Relaxed structures from a DFT study of PH adsorbed on Si-terminated MnP-type RhSi(011) (axes b < a < c)

They can include metastable forms and reference structures, such as a clean host or a free molecule. Learned potentials proposed many of the starting structures, and made any amorphous part.

A slab (HPRh48Si48), relaxed in rev-vdW-DF2 with the first 48 atoms held:
98
Lattice="13.2151 0 0 -5.5688 11.9845 0 0 0 22.5" pbc="T T F"
Si 12.645 1.027 6
Si 5.431 1.414 6
Si 7.949 4.023 6
Si 0.735 4.41 6
Si 3.253 7.019 6
Si 9.255 7.406 6
Si -1.443 10.016 6
Si 4.559 10.403 6
Rh 10.353 0.718 6.726
Rh 1.421 2.201 6.726
Rh 5.657 3.714 6.726
Rh 9.94 5.197 6.726
Rh 0.961 6.71 6.726
Rh 5.244 8.194 6.726
Rh -3.735 9.707 6.726
Rh 0.548 11.19 6.726
Rh 3.475 0.243 6.992
Rh 7.711 1.756 6.992
Rh -1.221 3.239 6.992
Rh 3.015 4.752 6.992
Rh 7.298 6.235 6.992
Rh -1.681 7.748 6.992
Rh 2.602 9.231 6.992
Rh 6.838 10.744 6.992
Si 3.701 2.543 7.718
Si 9.702 2.93 7.718
Si -0.995 5.539 7.718
Si 5.006 5.926 7.718
Si 7.524 8.535 7.718
Si 0.31 8.922 7.718
Si 2.828 11.531 7.718
Si -4.386 11.918 7.718
Si 0.161 2.173 8.795
Si 6.162 2.559 8.795
Si 8.68 5.169 8.795
Si 1.466 5.556 8.795
Si 3.984 8.165 8.795
Si -3.23 8.552 8.795
Si -0.712 11.161 8.795
Si 5.289 11.548 8.795
Rh 6.848 0.35 9.521
Rh 11.084 1.863 9.521
Rh 2.152 3.346 9.521
Rh 6.388 4.859 9.521
Rh -2.544 6.343 9.521
Rh 1.692 7.856 9.521
Rh 5.975 9.339 9.521
Rh -3.004 10.852 9.521
Rh 4.216 1.398 9.736
Rh 8.435 2.914 9.73
Rh -0.473 4.394 9.733
Rh 3.747 5.914 9.74
Rh 8.047 7.389 9.737
Rh -0.952 8.913 9.733
Rh 3.356 10.393 9.741
Rh 7.576 11.907 9.737
Si 9.097 0.726 10.501
Si 1.906 1.091 10.527
Si 4.434 3.7 10.492
Si 10.429 4.09 10.464
Si -0.272 6.709 10.473
Si 5.759 7.072 10.486
Si 8.259 9.693 10.49
Si 1.054 10.079 10.485
Si 11.669 0.758 11.57
Si 0.966 3.468 11.625
Si 5.627 0.485 11.675
Si 7.039 3.776 11.682
Si 9.45 6.443 11.674
Si 2.33 6.795 11.667
Si 4.751 9.436 11.656
Si -2.384 9.796 11.67
Rh -1.314 3.119 12.18
Rh 3.284 0.202 12.272
Rh 7.735 1.575 12.334
Rh 3.019 4.578 12.284
Rh 7.16 6.156 12.268
Rh -1.68 7.572 12.266
Rh 2.444 9.162 12.266
Rh 6.845 10.565 12.261
Rh 5.014 2.645 12.52
Rh 9.284 4.108 12.509
Rh 0.324 5.633 12.477
Rh 4.557 7.156 12.51
Rh 8.848 8.639 12.516
Rh -0.161 10.169 12.504
Rh 4.156 11.612 12.46
Rh 0.656 1.206 12.716
Si 5.26 4.945 13.041
Si -1.972 5.322 13.028
Si 0.546 7.946 13.029
Si 2.714 2.36 13.111
Si 6.548 8.337 13.062
Si -4.156 10.956 13.067
Si 1.847 11.334 13.057
Si 10.01 1.899 13.267
P 12.118 1.891 14.283
H -0.925 3.009 15.171

A slab (HPRh48Si48), relaxed in rev-vdW-DF2 with the first 48 atoms held:
98
Lattice="13.2151 0 0 -5.5688 11.9845 0 0 0 22.5" pbc="T T F"
Si 12.645 1.027 6
Si 5.431 1.414 6
Si 7.949 4.023 6
Si 0.735 4.41 6
Si 3.253 7.019 6
Si 9.255 7.406 6
Si -1.443 10.016 6
Si 4.559 10.403 6
Rh 10.353 0.718 6.726
Rh 1.421 2.201 6.726
Rh 5.657 3.714 6.726
Rh 9.94 5.197 6.726
Rh 0.961 6.71 6.726
Rh 5.244 8.194 6.726
Rh -3.735 9.707 6.726
Rh 0.548 11.19 6.726
Rh 3.475 0.243 6.992
Rh 7.711 1.756 6.992
Rh -1.221 3.239 6.992
Rh 3.015 4.752 6.992
Rh 7.298 6.235 6.992
Rh -1.681 7.748 6.992
Rh 2.602 9.231 6.992
Rh 6.838 10.744 6.992
Si 3.701 2.543 7.718
Si 9.702 2.93 7.718
Si -0.995 5.539 7.718
Si 5.006 5.926 7.718
Si 7.524 8.535 7.718
Si 0.31 8.922 7.718
Si 2.828 11.531 7.718
Si -4.386 11.918 7.718
Si 0.161 2.173 8.795
Si 6.162 2.559 8.795
Si 8.68 5.169 8.795
Si 1.466 5.556 8.795
Si 3.984 8.165 8.795
Si -3.23 8.552 8.795
Si -0.712 11.161 8.795
Si 5.289 11.548 8.795
Rh 6.848 0.35 9.521
Rh 11.084 1.863 9.521
Rh 2.152 3.346 9.521
Rh 6.388 4.859 9.521
Rh -2.544 6.343 9.521
Rh 1.692 7.856 9.521
Rh 5.975 9.339 9.521
Rh -3.004 10.852 9.521
Rh 4.232 1.399 9.72
Rh 8.443 2.92 9.732
Rh -0.471 4.387 9.729
Rh 3.745 5.916 9.725
Rh 8.045 7.387 9.731
Rh -0.95 8.914 9.734
Rh 3.35 10.383 9.734
Rh 7.59 11.942 9.78
Si 9.116 0.707 10.481
Si 1.96 1.105 10.484
Si 4.427 3.707 10.481
Si 10.45 4.079 10.485
Si -0.268 6.698 10.479
Si 5.753 7.072 10.483
Si 8.256 9.693 10.485
Si 1.057 10.07 10.482
Si 11.657 0.769 11.645
Si 5.604 0.453 11.664
Si 0.953 3.426 11.67
Si 7.005 3.791 11.67
Si 9.436 6.453 11.663
Si 2.315 6.779 11.662
Si 4.733 9.441 11.665
Si -2.392 9.783 11.67
Rh 3.293 0.177 12.227
Rh 3.018 4.573 12.243
Rh 7.704 1.577 12.258
Rh -1.383 3.151 12.258
Rh 7.136 6.154 12.262
Rh -1.68 7.567 12.26
Rh 2.436 9.152 12.264
Rh 6.823 10.538 12.252
Rh 0.635 1.114 12.484
Rh 5.012 2.622 12.483
Rh 9.237 4.161 12.506
Rh 0.322 5.62 12.49
Rh 4.537 7.151 12.499
Rh 8.84 8.626 12.51
Rh -0.166 10.149 12.499
Rh 4.129 11.62 12.503
Si 9.923 1.949 13.048
Si -1.977 5.335 13.033
Si 0.545 7.929 13.042
Si 1.827 11.329 13.046
Si 5.229 4.931 13.056
Si 6.53 8.325 13.052
Si -4.16 10.929 13.067
Si 2.76 2.364 13.242
P 1.18 1.882 14.737
H 1.904 0.777 15.313

A slab (HPRh48Si48), relaxed in rev-vdW-DF2 with the first 48 atoms held:
98
Lattice="13.2151 0 0 -5.5688 11.9845 0 0 0 22.5" pbc="T T F"
Si 12.645 1.027 6
Si 5.431 1.414 6
Si 7.949 4.023 6
Si 0.735 4.41 6
Si 3.253 7.019 6
Si 9.255 7.406 6
Si -1.443 10.016 6
Si 4.559 10.403 6
Rh 10.353 0.718 6.726
Rh 1.421 2.201 6.726
Rh 5.657 3.714 6.726
Rh 9.94 5.197 6.726
Rh 0.961 6.71 6.726
Rh 5.244 8.194 6.726
Rh -3.735 9.707 6.726
Rh 0.548 11.19 6.726
Rh 3.475 0.243 6.992
Rh 7.711 1.756 6.992
Rh -1.221 3.239 6.992
Rh 3.015 4.752 6.992
Rh 7.298 6.235 6.992
Rh -1.681 7.748 6.992
Rh 2.602 9.231 6.992
Rh 6.838 10.744 6.992
Si 3.701 2.543 7.718
Si 9.702 2.93 7.718
Si -0.995 5.539 7.718
Si 5.006 5.926 7.718
Si 7.524 8.535 7.718
Si 0.31 8.922 7.718
Si 2.828 11.531 7.718
Si -4.386 11.918 7.718
Si 0.161 2.173 8.795
Si 6.162 2.559 8.795
Si 8.68 5.169 8.795
Si 1.466 5.556 8.795
Si 3.984 8.165 8.795
Si -3.23 8.552 8.795
Si -0.712 11.161 8.795
Si 5.289 11.548 8.795
Rh 6.848 0.35 9.521
Rh 11.084 1.863 9.521
Rh 2.152 3.346 9.521
Rh 6.388 4.859 9.521
Rh -2.544 6.343 9.521
Rh 1.692 7.856 9.521
Rh 5.975 9.339 9.521
Rh -3.004 10.852 9.521
Rh 4.221 1.392 9.738
Rh 8.442 2.917 9.743
Rh -0.472 4.391 9.73
Rh 3.745 5.911 9.728
Rh 8.044 7.388 9.737
Rh -0.951 8.914 9.741
Rh 3.346 10.379 9.727
Rh 7.569 11.905 9.732
Si 9.121 0.699 10.478
Si 1.93 1.081 10.488
Si 4.428 3.702 10.476
Si 10.452 4.074 10.47
Si -0.247 6.704 10.478
Si 5.745 7.074 10.478
Si 8.243 9.695 10.481
Si 1.057 10.073 10.496
Si 9.417 6.445 11.648
Si -2.402 9.789 11.604
Si 5.604 0.415 11.662
Si 11.7 0.776 11.661
Si 0.917 3.448 11.66
Si 7.001 3.772 11.663
Si 2.292 6.781 11.651
Si 4.734 9.439 11.654
Rh 3.307 0.156 12.282
Rh 7.691 1.547 12.265
Rh -1.385 3.145 12.252
Rh 3.006 4.571 12.256
Rh 7.127 6.148 12.259
Rh -1.739 7.551 12.271
Rh 2.434 9.129 12.256
Rh 6.831 10.555 12.264
Rh 0.709 1.158 12.502
Rh 5.008 2.621 12.485
Rh 9.234 4.155 12.489
Rh 0.314 5.64 12.48
Rh 4.528 7.15 12.497
Rh 8.838 8.632 12.509
Rh -0.187 10.101 12.545
Rh 4.134 11.612 12.497
Si 9.926 1.931 13.031
Si 2.709 2.336 13.042
Si 5.231 4.931 13.034
Si -1.971 5.296 13.036
Si 6.53 8.324 13.04
Si -4.16 10.933 13.043
Si 1.839 11.29 13.059
Si 0.692 7.875 13.298
H -1.112 9.955 14.223
P -1.158 8.437 14.437

A slab (HPRh48Si48), relaxed in rev-vdW-DF2 with the first 48 atoms held:
98
Lattice="13.2151 0 0 -5.5688 11.9845 0 0 0 22.5" pbc="T T F"
Si 12.645 1.027 6
Si 5.431 1.414 6
Si 7.949 4.023 6
Si 0.735 4.41 6
Si 3.253 7.019 6
Si 9.255 7.406 6
Si -1.443 10.016 6
Si 4.559 10.403 6
Rh 10.353 0.718 6.726
Rh 1.421 2.201 6.726
Rh 5.657 3.714 6.726
Rh 9.94 5.197 6.726
Rh 0.961 6.71 6.726
Rh 5.244 8.194 6.726
Rh -3.735 9.707 6.726
Rh 0.548 11.19 6.726
Rh 3.475 0.243 6.992
Rh 7.711 1.756 6.992
Rh -1.221 3.239 6.992
Rh 3.015 4.752 6.992
Rh 7.298 6.235 6.992
Rh -1.681 7.748 6.992
Rh 2.602 9.231 6.992
Rh 6.838 10.744 6.992
Si 3.701 2.543 7.718
Si 9.702 2.93 7.718
Si -0.995 5.539 7.718
Si 5.006 5.926 7.718
Si 7.524 8.535 7.718
Si 0.31 8.922 7.718
Si 2.828 11.531 7.718
Si -4.386 11.918 7.718
Si 0.161 2.173 8.795
Si 6.162 2.559 8.795
Si 8.68 5.169 8.795
Si 1.466 5.556 8.795
Si 3.984 8.165 8.795
Si -3.23 8.552 8.795
Si -0.712 11.161 8.795
Si 5.289 11.548 8.795
Rh 6.848 0.35 9.521
Rh 11.084 1.863 9.521
Rh 2.152 3.346 9.521
Rh 6.388 4.859 9.521
Rh -2.544 6.343 9.521
Rh 1.692 7.856 9.521
Rh 5.975 9.339 9.521
Rh -3.004 10.852 9.521
Rh 4.222 1.393 9.734
Rh 8.44 2.925 9.729
Rh -0.477 4.386 9.743
Rh 3.744 5.915 9.729
Rh 8.047 7.387 9.735
Rh -0.942 8.92 9.745
Rh 3.347 10.371 9.717
Rh 7.567 11.909 9.729
Si 9.141 0.715 10.413
Si 1.923 1.084 10.482
Si 4.424 3.705 10.474
Si 10.461 4.065 10.487
Si -0.267 6.699 10.488
Si 5.756 7.066 10.483
Si 8.252 9.698 10.479
Si 1.061 10.069 10.495
Si 7 3.801 11.633
Si 4.739 9.408 11.649
Si 5.619 0.43 11.668
Si 11.677 0.808 11.686
Si 0.899 3.457 11.674
Si 9.445 6.46 11.667
Si 2.31 6.782 11.668
Si -2.378 9.782 11.669
Rh 7.692 1.571 12.165
Rh 6.826 10.565 12.246
Rh 3.312 0.166 12.26
Rh -1.4 3.146 12.307
Rh 3.013 4.567 12.261
Rh 7.146 6.157 12.272
Rh -1.677 7.575 12.275
Rh 2.43 9.143 12.258
Rh 4.124 11.58 12.354
Rh 0.707 1.166 12.501
Rh 5.017 2.63 12.48
Rh 9.224 4.151 12.471
Rh 0.315 5.633 12.508
Rh 4.544 7.145 12.505
Rh 8.836 8.635 12.499
Rh -0.15 10.168 12.522
Si 2.71 2.339 13.037
Si 5.244 4.935 13.042
Si 6.538 8.333 13.045
Si -4.16 10.939 13.033
Si -1.997 5.334 13.056
Si 0.553 7.936 13.067
Si 9.874 1.919 13.158
Si 1.854 11.315 13.197
P 8.143 1.039 14.563
H 7.142 1.925 15.115

A slab (HPRh48Si48), relaxed in rev-vdW-DF2 with the first 48 atoms held:
98
Lattice="13.2151 0 0 -5.5688 11.9845 0 0 0 22.5" pbc="T T F"
Si 12.645 1.027 6
Si 5.431 1.414 6
Si 7.949 4.023 6
Si 0.735 4.41 6
Si 3.253 7.019 6
Si 9.255 7.406 6
Si -1.443 10.016 6
Si 4.559 10.403 6
Rh 10.353 0.718 6.726
Rh 1.421 2.201 6.726
Rh 5.657 3.714 6.726
Rh 9.94 5.197 6.726
Rh 0.961 6.71 6.726
Rh 5.244 8.194 6.726
Rh -3.735 9.707 6.726
Rh 0.548 11.19 6.726
Rh 3.475 0.243 6.992
Rh 7.711 1.756 6.992
Rh -1.221 3.239 6.992
Rh 3.015 4.752 6.992
Rh 7.298 6.235 6.992
Rh -1.681 7.748 6.992
Rh 2.602 9.231 6.992
Rh 6.838 10.744 6.992
Si 3.701 2.543 7.718
Si 9.702 2.93 7.718
Si -0.995 5.539 7.718
Si 5.006 5.926 7.718
Si 7.524 8.535 7.718
Si 0.31 8.922 7.718
Si 2.828 11.531 7.718
Si -4.386 11.918 7.718
Si 0.161 2.173 8.795
Si 6.162 2.559 8.795
Si 8.68 5.169 8.795
Si 1.466 5.556 8.795
Si 3.984 8.165 8.795
Si -3.23 8.552 8.795
Si -0.712 11.161 8.795
Si 5.289 11.548 8.795
Rh 6.848 0.35 9.521
Rh 11.084 1.863 9.521
Rh 2.152 3.346 9.521
Rh 6.388 4.859 9.521
Rh -2.544 6.343 9.521
Rh 1.692 7.856 9.521
Rh 5.975 9.339 9.521
Rh -3.004 10.852 9.521
Rh 4.223 1.398 9.736
Rh 8.442 2.923 9.739
Rh -0.471 4.398 9.739
Rh 8.057 7.396 9.73
Rh -0.946 8.915 9.742
Rh 7.569 11.904 9.734
Rh 3.766 5.952 9.769
Rh 3.325 10.358 9.78
Si 9.121 0.712 10.489
Si 1.933 1.079 10.482
Si 4.43 3.71 10.483
Si 10.444 4.088 10.486
Si -0.28 6.715 10.491
Si 5.803 7.086 10.453
Si 8.256 9.698 10.515
Si 1.058 10.047 10.511
Si 2.249 6.818 11.637
Si 4.778 9.488 11.584
Si 5.623 0.463 11.659
Si 11.711 0.811 11.659
Si 0.913 3.466 11.67
Si 7 3.819 11.671
Si 9.411 6.488 11.687
Si -2.384 9.781 11.682
Rh 3.328 0.161 12.262
Rh 7.708 1.596 12.272
Rh -1.387 3.179 12.269
Rh 2.997 4.573 12.252
Rh 7.09 6.196 12.28
Rh -1.686 7.588 12.29
Rh 6.83 10.59 12.274
Rh 4.446 7.117 12.411
Rh 0.722 1.168 12.5
Rh 5.016 2.643 12.5
Rh 9.223 4.179 12.504
Rh 0.306 5.652 12.506
Rh 8.8 8.647 12.547
Rh -0.101 10.135 12.527
Rh 4.156 11.65 12.511
Rh 2.578 9.127 12.692
Si 2.712 2.347 13.034
Si -2.001 5.353 13.042
Si 9.937 1.964 13.054
Si 5.222 4.95 13.071
Si 0.537 7.932 13.142
Si -4.157 10.943 13.063
Si 1.843 11.376 13.068
Si 6.448 8.379 13.235
P 4.305 8.587 14.294
H 3.954 7.616 15.302
